Relaxed structures from a DFT study of an adlayer of dmap on Al-terminated θ-CuAl2(001)

They can include metastable forms and reference structures, such as a clean host or a free molecule. Learned potentials proposed many of the starting structures, and made any amorphous part.

A slab (Al64C30Cu24H72N6O6), relaxed in rev-vdW-DF2 with the first 48 atoms held:
202
Lattice="12.0884 0 0 0 12.0884 0 0 0 27.5" pbc="T T F"
Al 3.979 0.957 6
Al 10.023 0.957 6
Al 0.957 2.065 6
Al 7.001 2.065 6
Al 5.088 3.979 6
Al 11.132 3.979 6
Al 2.065 5.088 6
Al 8.11 5.088 6
Al 3.979 7.001 6
Al 10.023 7.001 6
Al 0.957 8.11 6
Al 7.001 8.11 6
Al 5.088 10.023 6
Al 11.132 10.023 6
Al 2.065 11.132 6
Al 8.11 11.132 6
Cu 0 0 7.218
Cu 6.044 0 7.218
Cu 3.022 3.022 7.218
Cu 9.066 3.022 7.218
Cu 0 6.044 7.218
Cu 6.044 6.044 7.218
Cu 3.022 9.066 7.218
Cu 9.066 9.066 7.218
Al 2.065 0.957 8.435
Al 8.11 0.957 8.435
Al 5.088 2.065 8.435
Al 11.132 2.065 8.435
Al 0.957 3.979 8.435
Al 7.001 3.979 8.435
Al 3.979 5.088 8.435
Al 10.023 5.088 8.435
Al 2.065 7.001 8.435
Al 8.11 7.001 8.435
Al 5.088 8.11 8.435
Al 11.132 8.11 8.435
Al 0.957 10.023 8.435
Al 7.001 10.023 8.435
Al 3.979 11.132 8.435
Al 10.023 11.132 8.435
Cu 0 0 9.653
Cu 6.044 0 9.653
Cu 3.022 3.022 9.653
Cu 9.066 3.022 9.653
Cu 0 6.044 9.653
Cu 6.044 6.044 9.653
Cu 3.022 9.066 9.653
Cu 9.066 9.066 9.653
Al 3.965 0.916 10.732
Al 9.967 0.925 10.727
Al 2.102 5.124 10.708
Al 6.946 8.147 10.705
Al 2.093 11.146 10.705
Al 7.011 2.021 10.819
Al 11.195 3.924 10.764
Al 5.069 3.958 10.823
Al 8.088 5.093 10.8
Al 3.977 6.977 10.781
Al 9.977 6.982 10.79
Al 11.219 9.986 10.756
Al 8.094 11.137 10.802
Al 0.989 2.052 10.882
Al 1.016 8.101 10.872
Al 5.038 10.052 10.875
Cu 0.028 0.001 12.141
Cu 3.025 3.051 12.138
Cu 5.981 5.973 12.117
Cu 9.133 9.071 12.148
Cu 9.045 2.944 12.193
Cu 12.049 6.076 12.154
Cu 3.103 9.027 12.16
Cu 6.005 12.025 12.185
Al 6.869 3.885 12.942
Al 9.895 5.142 12.863
Al 6.918 9.863 12.948
Al 9.906 11.293 12.851
Al 2.346 0.752 12.972
Al 5.023 2.032 12.987
Al 11.175 2.09 12.98
Al 2.268 6.768 12.996
Al 11.31 8.296 12.951
Al 1.086 4.116 13.051
Al 7.86 7.19 13.116
Al 5.106 8.002 13.112
Al 1.336 10.272 13.152
Al 7.658 1.274 13.501
Al 4.121 4.935 13.62
Al 4.205 10.93 13.684
O 8.871 6.02 14.213
O 8.855 12.025 14.233
O 0.159 2.993 14.279
O 0.291 9.197 14.291
H 11.291 6.307 15.127
H 9.322 9.593 15.26
O 4.425 4.781 15.372
O 4.664 10.954 15.418
H 11.816 11.614 15.352
H 1.069 5.151 15.498
H 5.233 1.298 15.64
N 7.32 1.6 15.605
H 7.967 3.571 15.612
C 9.234 5.909 15.61
H 7.613 9.846 15.637
C 8.79 11.673 15.63
H 5.734 3.026 15.666
C 11.979 3.338 15.663
H 11 3.848 15.71
C 0.048 9.514 15.691
H 1.415 11.182 15.672
H 9.285 2.38 15.753
H 9.361 4.833 15.803
H 3.885 7.51 15.751
H 10.385 7.688 15.811
C 10.539 6.605 15.874
H 11.067 9.357 15.871
C 8.636 10.179 15.884
H 6.679 11.76 15.929
H 11.114 1.417 16.049
C 5.967 2.016 16.028
C 0.373 10.962 15.954
H 2.865 0.619 16.121
C 8.265 2.621 16.075
H 1.951 3.74 16.139
C 0.981 4.263 16.149
H 7.81 7.439 16.072
H 9.719 12.034 16.105
C 7.563 0.275 16.195
H 5.54 7.069 16.222
H 0.62 7.518 16.253
H 0.765 1.502 16.363
H 7.217 5.785 16.373
H 1.922 8.703 16.362
C 11.9 2.05 16.488
C 4.062 5.498 16.537
C 8.104 6.452 16.476
C 4.483 6.962 16.498
C 0.846 8.556 16.565
H 3.186 10.134 16.61
H 2.962 5.495 16.655
C 3.971 10.913 16.659
H 10.912 6.368 16.878
H 8.827 9.959 16.948
C 3.305 0.158 17.02
H 0.265 11.2 17.022
H 5.924 2.009 17.134
H 8.219 2.72 17.174
H 0.755 4.617 17.165
H 7.628 0.346 17.299
H 4.024 0.861 17.461
H 4.33 7.428 17.483
H 5.768 4.726 17.593
H 5.314 9.466 17.58
H 5.87 11.154 17.594
H 4.34 3.668 17.657
C 4.673 4.73 17.73
C 4.991 10.519 17.748
H 2.515 0.001 17.768
H 9.712 1.333 17.888
N 11.586 2.305 17.903
N 8.522 6.643 17.86
N 0.627 8.764 18.006
H 10.925 9.905 17.983
H 9.719 4.903 18.053
H 7.436 8.419 18.11
H 10.642 8.155 18.236
H 1.491 2.904 18.273
H 2.225 7.469 18.418
C 11.338 8.995 18.441
C 10.632 1.369 18.481
H 8.02 4.665 18.547
C 8.858 5.397 18.533
H 11.036 0.334 18.567
H 0.611 6.708 18.591
C 7.569 7.449 18.613
H 2.306 5.21 18.717
H 6.564 6.989 18.717
C 1.191 7.649 18.743
C 0.687 2.338 18.751
H 2.661 9.855 18.887
H 1.076 1.317 18.964
N 4.385 5.274 19.059
N 4.555 10.751 19.124
H 10.368 1.704 19.497
C 3.034 4.947 19.491
H 11.355 9.162 19.53
H 9.139 5.612 19.575
H 7.969 7.638 19.622
H 3.911 8.761 19.576
C 3.534 9.812 19.554
H 0.447 2.819 19.712
H 2.932 3.86 19.711
H 6.426 11.491 19.733
H 6.347 5.037 19.798
H 1.201 7.869 19.822
C 5.682 10.739 20.04
C 5.317 4.764 20.056
H 6.192 9.747 20.09
H 5.262 3.654 20.153
H 2.784 5.505 20.407
H 3.198 10.071 20.57
H 5.08 5.2 21.038
H 5.338 10.989 21.055

A slab (Al64C35Cu24H84N7O7), relaxed in rev-vdW-DF2 with the first 48 atoms held:
221
Lattice="12.0884 0 0 0 12.0884 0 0 0 27.5" pbc="T T F"
Al 3.979 0.957 6
Al 10.023 0.957 6
Al 0.957 2.065 6
Al 7.001 2.065 6
Al 5.088 3.979 6
Al 11.132 3.979 6
Al 2.065 5.088 6
Al 8.11 5.088 6
Al 3.979 7.001 6
Al 10.023 7.001 6
Al 0.957 8.11 6
Al 7.001 8.11 6
Al 5.088 10.023 6
Al 11.132 10.023 6
Al 2.065 11.132 6
Al 8.11 11.132 6
Cu 0 0 7.218
Cu 6.044 0 7.218
Cu 3.022 3.022 7.218
Cu 9.066 3.022 7.218
Cu 0 6.044 7.218
Cu 6.044 6.044 7.218
Cu 3.022 9.066 7.218
Cu 9.066 9.066 7.218
Al 2.065 0.957 8.435
Al 8.11 0.957 8.435
Al 5.088 2.065 8.435
Al 11.132 2.065 8.435
Al 0.957 3.979 8.435
Al 7.001 3.979 8.435
Al 3.979 5.088 8.435
Al 10.023 5.088 8.435
Al 2.065 7.001 8.435
Al 8.11 7.001 8.435
Al 5.088 8.11 8.435
Al 11.132 8.11 8.435
Al 0.957 10.023 8.435
Al 7.001 10.023 8.435
Al 3.979 11.132 8.435
Al 10.023 11.132 8.435
Cu 0 0 9.653
Cu 6.044 0 9.653
Cu 3.022 3.022 9.653
Cu 9.066 3.022 9.653
Cu 0 6.044 9.653
Cu 6.044 6.044 9.653
Cu 3.022 9.066 9.653
Cu 9.066 9.066 9.653
Al 2.196 5.175 10.582
Al 0.924 2.122 10.727
Al 7.017 2.079 10.731
Al 9.9 6.869 10.685
Al 5.12 9.94 10.683
Al 2.116 11.177 10.74
Al 8.095 11.168 10.736
Al 9.964 0.947 10.799
Al 5.076 4.054 10.762
Al 4.131 7.023 10.826
Al 0.965 8.103 10.83
Al 6.991 8.055 10.776
Al 11.144 9.966 10.801
Al 4.035 0.982 10.887
Al 11.103 4.016 10.878
Al 7.922 4.929 10.928
Cu 0.031 6.075 12.049
Cu 8.967 8.995 12.122
Cu 6.055 0.081 12.155
Cu 3.163 2.93 12.168
Cu 3.124 8.945 12.189
Cu 12.008 11.984 12.171
Cu 9.198 3.101 12.304
Al 1.176 4.064 12.828
Al 2.323 6.62 12.814
Al 6.795 9.899 12.829
Al 11.267 2.057 12.939
Al 8.168 6.663 12.943
Al 0.973 9.88 12.938
Al 9.683 11.197 12.914
Al 2.03 0.889 12.974
Al 5.548 2.665 12.99
Cu 6.011 5.341 12.983
Al 10.972 8.016 13.014
Al 3.978 11.103 12.961
Al 7.855 1.332 13.32
Al 10.314 5.193 13.411
Al 4.832 7.511 13.489
Al 3.795 4.572 13.98
O 0.159 3.157 14.125
O 6.174 8.777 14.183
Al 7.715 4.038 14.326
O 12.076 8.992 14.362
O 2.97 12.04 14.377
O 8.631 12.026 14.37
H 11.463 11.588 14.803
H 1.131 5.615 14.917
H 5.436 1.167 15.101
H 0.257 7.121 15.109
H 4.476 9.98 15.249
H 8.11 7.35 15.284
H 2.812 9.409 15.275
H 10.615 1.309 15.395
H 8.604 9.054 15.386
H 0.982 11.159 15.366
H 5.324 11.536 15.446
C 0.403 3.355 15.534
N 11.173 5.419 15.461
C 0.366 6.116 15.516
H 2.247 7.386 15.526
N 4.231 7.892 15.51
H 0.663 1.233 15.586
H 3.187 1.595 15.624
H 1.328 3.942 15.591
C 6.49 8.691 15.583
C 11.655 9.606 15.628
C 12.002 11.062 15.601
C 3.447 0.523 15.651
O 3.429 4.067 15.699
H 10.163 7.226 15.714
C 3.801 9.27 15.726
H 10.563 9.456 15.693
C 4.942 0.429 15.752
C 7.922 8.301 15.805
C 9.004 12.029 15.776
H 3.302 6.027 15.887
H 9.601 11.122 15.942
H 9.114 2.054 16.003
H 10.4 3.575 16.047
H 5.857 6.649 15.972
H 6.292 9.675 16.04
C 9.78 1.183 16.093
O 8.039 4.124 16.108
C 11.345 4.121 16.127
C 3.15 7.088 16.062
H 9.231 5.763 16.17
C 10.21 6.245 16.201
C 5.522 7.68 16.182
C 0.695 2.077 16.282
H 7.111 11.178 16.37
H 7.257 0.835 16.625
H 0.699 6.165 16.569
H 1.303 8.78 16.578
H 11.815 11.528 16.574
H 1.705 2.141 16.688
H 5.56 2.933 16.72
H 2.675 10.866 16.742
C 7.793 11.966 16.711
H 5.244 0.628 16.782
C 0.252 8.942 16.841
H 3.774 9.448 16.813
H 1.692 0.177 16.897
H 8.132 8.151 16.873
C 2.73 11.95 16.867
C 3.905 4.254 17.024
H 11.892 7.957 17.049
H 10.168 1.122 17.12
H -0.001 1.88 17.107
H 4.512 5.179 17.076
H 3.027 7.298 17.14
H 11.575 4.287 17.197
H 10.54 6.375 17.251
H 5.437 7.824 17.278
C 4.776 3.103 17.47
C 7.908 4.053 17.529
H 4.181 2.19 17.598
H 2.009 5.183 17.612
H 7.811 6.19 17.576
H 7.231 3.217 17.76
H 6.227 5.417 17.767
H 9.765 2.945 17.93
H 10.374 10.505 17.902
H 2.162 3.456 17.983
C 2.71 4.408 17.99
H 8.283 9.651 17.989
H 4.972 11.023 17.969
C 7.29 5.361 18.074
N 0.242 9.726 18.084
N 8.191 11.741 18.112
N 3.314 0.21 18.172
C 9.207 3.803 18.311
H 9.855 4.685 18.327
H 5.229 3.325 18.445
C 10.982 9.906 18.591
C 7.846 10.427 18.623
H 8.129 1.666 18.687
H 2.068 8.896 18.72
H 6.752 10.242 18.689
C 4.208 11.29 18.709
H 1.69 1.396 18.796
H 10.472 8.929 18.768
H 4.282 6.347 18.919
C 7.76 0.697 19.029
H 3.682 10.355 19.011
H 6.655 0.765 19.139
C 1.036 9.023 19.078
C 2.321 0.58 19.171
H 0.624 8.011 19.308
H 8.951 3.599 19.359
N 3.075 4.682 19.382
H 2.6 6.763 19.382
H 7.974 7.583 19.355
N 7.459 5.56 19.514
H 11.016 10.45 19.548
H 1.652 11.826 19.452
C 3.45 6.073 19.581
H 8.265 10.306 19.635
H 4.721 11.683 19.601
H 6.235 7.333 19.699
C 7.261 6.944 19.899
H 8.189 0.505 20.026
H 1.063 9.599 20.016
H 2.835 0.936 20.078
H 6.968 3.6 20.114
H 1.06 4.941 20.078
H 1.727 3.279 20.183
H 5.593 4.721 20.21
C 1.981 4.343 20.281
C 6.69 4.64 20.342
H 3.778 6.229 20.62
H 7.454 7.06 20.977
H 2.283 4.533 21.322
H 6.929 4.824 21.401

A slab (Al64C35Cu24H84N7O7), relaxed in rev-vdW-DF2 with the first 48 atoms held:
221
Lattice="12.0884 0 0 0 12.0884 0 0 0 27.5" pbc="T T F"
Al 3.979 0.957 6
Al 10.023 0.957 6
Al 0.957 2.065 6
Al 7.001 2.065 6
Al 5.088 3.979 6
Al 11.132 3.979 6
Al 2.065 5.088 6
Al 8.11 5.088 6
Al 3.979 7.001 6
Al 10.023 7.001 6
Al 0.957 8.11 6
Al 7.001 8.11 6
Al 5.088 10.023 6
Al 11.132 10.023 6
Al 2.065 11.132 6
Al 8.11 11.132 6
Cu 0 0 7.218
Cu 6.044 0 7.218
Cu 3.022 3.022 7.218
Cu 9.066 3.022 7.218
Cu 0 6.044 7.218
Cu 6.044 6.044 7.218
Cu 3.022 9.066 7.218
Cu 9.066 9.066 7.218
Al 2.065 0.957 8.435
Al 8.11 0.957 8.435
Al 5.088 2.065 8.435
Al 11.132 2.065 8.435
Al 0.957 3.979 8.435
Al 7.001 3.979 8.435
Al 3.979 5.088 8.435
Al 10.023 5.088 8.435
Al 2.065 7.001 8.435
Al 8.11 7.001 8.435
Al 5.088 8.11 8.435
Al 11.132 8.11 8.435
Al 0.957 10.023 8.435
Al 7.001 10.023 8.435
Al 3.979 11.132 8.435
Al 10.023 11.132 8.435
Cu 0 0 9.653
Cu 6.044 0 9.653
Cu 3.022 3.022 9.653
Cu 9.066 3.022 9.653
Cu 0 6.044 9.653
Cu 6.044 6.044 9.653
Cu 3.022 9.066 9.653
Cu 9.066 9.066 9.653
Al 2.143 5.125 10.635
Al 9.95 6.902 10.65
Al 8.151 11.22 10.639
Al 10.017 0.984 10.707
Al 0.851 2.109 10.713
Al 7.023 2.1 10.778
Al 5.058 4.054 10.808
Al 4.05 7.033 10.806
Al 6.98 8.16 10.787
Al 5.106 9.998 10.756
Al 11.161 9.976 10.805
Al 2.114 11.169 10.753
Al 4.022 0.985 10.889
Al 10.995 3.984 10.919
Al 8.024 5.009 10.891
Al 0.984 8.063 10.914
Cu 0.057 5.991 12.093
Cu 9.07 9.112 12.055
Cu 12.015 12.069 12.11
Cu 6.051 0.195 12.222
Cu 3.054 2.942 12.17
Cu 6.055 6.16 12.16
Cu 3.038 9.002 12.198
Cu 8.773 3.169 12.532
Al 0.898 3.824 12.824
Al 7.012 10.159 12.834
Al 2.48 6.406 12.926
Al 8.3 6.953 12.893
Al 9.736 11.336 12.851
Al 1.973 0.9 12.985
Al 5.541 2.577 13.014
Al 11.002 7.974 12.984
Al 0.881 9.95 12.955
Al 3.961 11.135 12.993
Al 10.73 1.865 13.158
Al 10.155 5.188 13.356
Al 4.895 7.905 13.437
Al 7.942 0.95 13.824
Al 7.001 4.687 13.933
O 6.226 9.118 14.14
O 12.021 2.87 14.152
Al 3.588 4.201 14.24
O 12.012 8.946 14.331
O 2.875 12.018 14.363
H 0.874 5.429 14.905
H 0.045 6.943 15.109
H 10.837 11.428 15.083
H 2.661 8.997 15.212
H 8.599 9.693 15.229
H 5.19 1.304 15.298
H 0.502 11.227 15.252
N 10.89 5.277 15.41
H 8.261 7.958 15.427
H 5.225 11.647 15.419
C 0.114 5.932 15.51
N 4.436 7.926 15.537
C 6.532 9.194 15.542
H 4.096 10.001 15.503
O 7.625 0.756 15.577
C 0.062 3.171 15.56
O 7.003 5.284 15.637
H 10.422 9.163 15.627
C 11.486 9.438 15.614
C 3.254 0.443 15.695
H 2.925 1.495 15.716
H 0.959 3.794 15.653
H 2.807 6.598 15.708
C 11.62 10.931 15.674
C 4.75 0.455 15.84
H 0.044 1.047 15.821
H 10.014 3.406 15.787
H 9.97 7.118 15.803
C 8.001 8.962 15.789
C 3.586 9.081 15.8
H 6.24 10.195 15.897
O 3.136 3.87 15.957
C 10.946 3.938 16.03
H 8.911 5.709 16.018
H 4.425 5.896 15.962
H 10.099 1.233 16.149
H 6.271 7.143 16.071
C 9.927 6.089 16.174
C 3.795 6.768 16.152
C 5.737 8.095 16.203
H 7.489 2.807 16.308
H 8.745 11.274 16.318
C 0.341 1.935 16.378
H 1.153 8.573 16.542
C 8.341 0.164 16.641
H 1.413 1.895 16.573
H 0.435 5.957 16.564
H 2.418 10.694 16.561
H 11.574 11.278 16.71
H 1.453 -0.001 16.811
C 0.1 8.745 16.804
C 2.487 11.756 16.809
H 5.033 0.554 16.889
C 6.778 4.738 16.939
H 8.239 9.038 16.863
H 3.372 9.111 16.88
H 5.719 4.463 17.002
H 11.73 7.757 16.972
C 9.543 0.989 17.06
H 11.006 4.054 17.132
C 7.604 3.498 17.155
H 10.19 6.072 17.249
H 3.696 6.944 17.241
H 11.901 1.933 17.34
H 8.656 3.77 17.282
H 5.595 8.298 17.282
H 5.037 2.634 17.399
C 3.397 4.032 17.351
H 4.046 4.908 17.505
H 6.652 11.235 17.513
H 9.266 1.921 17.559
H 7.726 6.577 17.584
H 10.197 0.416 17.733
H 1.684 5.304 17.753
C 7.399 11.974 17.831
H 1.354 3.556 17.858
H 10.162 10.193 17.866
H 4.68 10.746 17.935
H 3.507 1.934 17.953
C 4.116 2.843 17.956
C 7.075 5.816 18.038
H 6.839 0.81 18.077
H 7.302 2.961 18.065
C 2.089 4.33 18.109
N 0.063 9.473 18.078
N 2.997 11.98 18.163
H 6.134 6.339 18.329
C 10.785 9.62 18.563
H 1.863 8.578 18.711
H 10.299 8.631 18.731
C 3.918 10.995 18.684
H 1.439 1.147 18.82
H 7.306 9.508 18.832
H 4.37 3.054 19.006
H 3.427 10.045 19
N 8.101 11.45 19.012
C 1.98 0.246 19.142
C 0.829 8.719 19.059
N 7.762 5.324 19.235
H 0.393 7.709 19.245
H 9.163 6.891 19.26
H 1.238 11.526 19.313
H 10.787 10.166 19.519
H 8.858 1.239 19.606
H 6.314 3.842 19.638
N 2.217 4.339 19.565
H 4.015 5.435 19.608
C 7.477 10.277 19.601
H 4.436 11.406 19.565
H 2.548 6.447 19.782
H 0.349 3.428 19.878
H 0.289 5.22 19.928
C 8.443 6.401 19.931
C 8.337 0.372 20.031
C 3.007 5.464 20.041
H 0.855 9.26 20.017
H 2.471 0.486 20.098
H 6.502 10.494 20.095
C 0.905 4.326 20.191
C 6.866 4.638 20.152
H 7.74 7.181 20.313
H 8.145 9.845 20.364
H 7.387 0.737 20.492
H 6.121 5.335 20.604
H 8.995 5.996 20.794
H 8.964 12.043 20.834
H 7.444 4.183 20.97
H 3.107 5.412 21.135
H 1.014 4.301 21.286

A slab (Al64C35Cu24H84N7O7), relaxed in rev-vdW-DF2 with the first 48 atoms held:
221
Lattice="12.0884 0 0 0 12.0884 0 0 0 27.5" pbc="T T F"
Al 3.979 0.957 6
Al 10.023 0.957 6
Al 0.957 2.065 6
Al 7.001 2.065 6
Al 5.088 3.979 6
Al 11.132 3.979 6
Al 2.065 5.088 6
Al 8.11 5.088 6
Al 3.979 7.001 6
Al 10.023 7.001 6
Al 0.957 8.11 6
Al 7.001 8.11 6
Al 5.088 10.023 6
Al 11.132 10.023 6
Al 2.065 11.132 6
Al 8.11 11.132 6
Cu 0 0 7.218
Cu 6.044 0 7.218
Cu 3.022 3.022 7.218
Cu 9.066 3.022 7.218
Cu 0 6.044 7.218
Cu 6.044 6.044 7.218
Cu 3.022 9.066 7.218
Cu 9.066 9.066 7.218
Al 2.065 0.957 8.435
Al 8.11 0.957 8.435
Al 5.088 2.065 8.435
Al 11.132 2.065 8.435
Al 0.957 3.979 8.435
Al 7.001 3.979 8.435
Al 3.979 5.088 8.435
Al 10.023 5.088 8.435
Al 2.065 7.001 8.435
Al 8.11 7.001 8.435
Al 5.088 8.11 8.435
Al 11.132 8.11 8.435
Al 0.957 10.023 8.435
Al 7.001 10.023 8.435
Al 3.979 11.132 8.435
Al 10.023 11.132 8.435
Cu 0 0 9.653
Cu 6.044 0 9.653
Cu 3.022 3.022 9.653
Cu 9.066 3.022 9.653
Cu 0 6.044 9.653
Cu 6.044 6.044 9.653
Cu 3.022 9.066 9.653
Cu 9.066 9.066 9.653
Al 2.197 5.175 10.582
Al 0.922 2.123 10.726
Al 7.019 2.077 10.735
Al 9.899 6.869 10.684
Al 5.118 9.942 10.683
Al 2.115 11.178 10.74
Al 8.093 11.167 10.735
Al 9.963 0.946 10.798
Al 5.078 4.052 10.76
Al 4.131 7.024 10.826
Al 0.962 8.105 10.829
Al 6.989 8.057 10.774
Al 11.141 9.967 10.802
Al 4.034 0.983 10.888
Al 11.101 4.016 10.878
Al 7.921 4.929 10.927
Cu 0.026 6.076 12.048
Cu 8.963 8.997 12.123
Cu 6.052 0.082 12.158
Cu 3.16 2.932 12.169
Cu 3.12 8.948 12.188
Cu 12.004 11.986 12.17
Cu 9.193 3.101 12.302
Al 1.171 4.064 12.826
Al 2.318 6.622 12.812
Al 6.79 9.897 12.831
Al 11.261 2.057 12.94
Al 8.163 6.666 12.941
Al 0.971 9.884 12.939
Al 9.677 11.201 12.914
Al 2.024 0.89 12.973
Al 5.541 2.667 12.992
Cu 6.007 5.343 12.977
Al 10.97 8.018 13.012
Al 3.974 11.106 12.963
Al 7.848 1.339 13.327
Al 10.307 5.194 13.407
Al 4.824 7.509 13.488
Al 3.79 4.58 13.978
O 0.154 3.156 14.124
O 6.171 8.768 14.181
Al 7.71 4.043 14.326
O 12.073 8.993 14.36
O 2.958 12.041 14.379
O 8.624 12.03 14.37
H 11.435 11.588 14.803
H 1.122 5.612 14.905
H 5.415 1.164 15.095
H 0.255 7.121 15.102
H 4.479 9.979 15.228
H 8.102 7.341 15.287
H 2.812 9.424 15.285
H 10.595 1.315 15.411
H 8.596 9.045 15.384
H 0.956 11.168 15.36
C 0.394 3.357 15.534
N 11.166 5.422 15.455
C 0.361 6.115 15.507
H 2.232 7.407 15.523
N 4.221 7.896 15.509
H 5.304 11.54 15.476
H 0.649 1.236 15.589
H 3.163 1.598 15.627
H 1.32 3.941 15.594
C 6.483 8.683 15.582
C 11.645 9.604 15.624
C 11.978 11.063 15.598
C 3.426 0.528 15.655
O 3.42 4.079 15.697
H 10.16 7.232 15.709
C 3.806 9.28 15.722
H 10.554 9.443 15.69
C 4.921 0.438 15.76
C 7.914 8.293 15.806
C 8.989 12.026 15.779
H 3.276 6.04 15.888
H 9.588 11.12 15.942
H 9.092 2.051 16.023
H 10.39 3.578 16.04
H 5.841 6.643 15.968
H 6.285 9.667 16.038
C 9.761 1.18 16.107
O 8.032 4.134 16.108
C 11.334 4.124 16.122
C 3.132 7.102 16.061
H 9.227 5.771 16.172
C 10.208 6.252 16.197
C 5.512 7.674 16.18
C 0.678 2.079 16.285
H 7.099 11.162 16.36
H 7.231 0.818 16.62
H 0.698 6.159 16.558
H 1.31 8.834 16.588
H 11.79 11.524 16.574
H 1.684 2.141 16.7
H 5.552 2.949 16.717
C 7.774 11.953 16.707
H 5.223 0.657 16.786
C 0.25 8.951 16.838
H 3.797 9.467 16.808
H 2.672 10.867 16.755
H 1.664 0.165 16.884
H 8.127 8.146 16.874
C 2.706 11.954 16.869
C 3.894 4.266 17.022
H 11.925 7.948 17.028
H 10.148 1.113 17.134
H 12.062 1.883 17.103
H 4.497 5.194 17.076
H 3.008 7.315 17.139
H 11.562 4.291 17.193
H 10.543 6.384 17.245
H 5.428 7.817 17.276
C 4.768 3.117 17.468
C 7.9 4.058 17.529
H 4.173 2.205 17.596
H 1.993 5.185 17.61
H 7.8 6.193 17.587
H 7.228 3.217 17.758
H 6.215 5.417 17.765
H 9.766 2.962 17.93
H 10.305 10.441 17.876
H 2.157 3.459 17.983
C 2.698 4.414 17.988
H 8.198 9.631 18.002
H 4.953 11.081 17.985
C 7.276 5.361 18.077
N 0.191 9.721 18.088
N 8.166 11.724 18.108
N 3.271 0.236 18.176
C 9.2 3.814 18.311
H 9.843 4.701 18.329
H 5.22 3.34 18.443
C 10.915 9.851 18.57
C 7.788 10.424 18.633
H 8.171 1.654 18.668
H 10.431 8.856 18.724
H 6.691 10.268 18.711
C 4.184 11.341 18.723
H 1.614 1.385 18.789
H 2.032 8.947 18.75
H 4.262 6.362 18.915
C 7.774 0.699 19.02
H 3.675 10.397 19.032
H 6.673 0.803 19.136
C 0.99 9.036 19.091
C 2.261 0.583 19.166
H 0.609 8.009 19.305
H 8.945 3.608 19.359
N 3.063 4.694 19.38
H 2.578 6.772 19.372
H 7.949 7.579 19.372
H 1.609 11.814 19.441
N 7.439 5.554 19.52
H 10.912 10.382 19.534
C 3.43 6.087 19.576
H 8.213 10.3 19.642
H 4.688 11.751 19.612
H 6.21 7.322 19.714
C 7.238 6.935 19.912
H 8.203 0.502 20.016
H 0.981 9.604 20.033
H 2.76 0.949 20.078
H 6.941 3.59 20.1
H 1.046 4.944 20.075
H 1.721 3.285 20.182
H 5.571 4.718 20.215
C 1.97 4.35 20.279
C 6.669 4.629 20.341
H 3.755 6.247 20.616
H 7.43 7.045 20.991
H 2.27 4.543 21.32
H 6.913 4.8 21.401
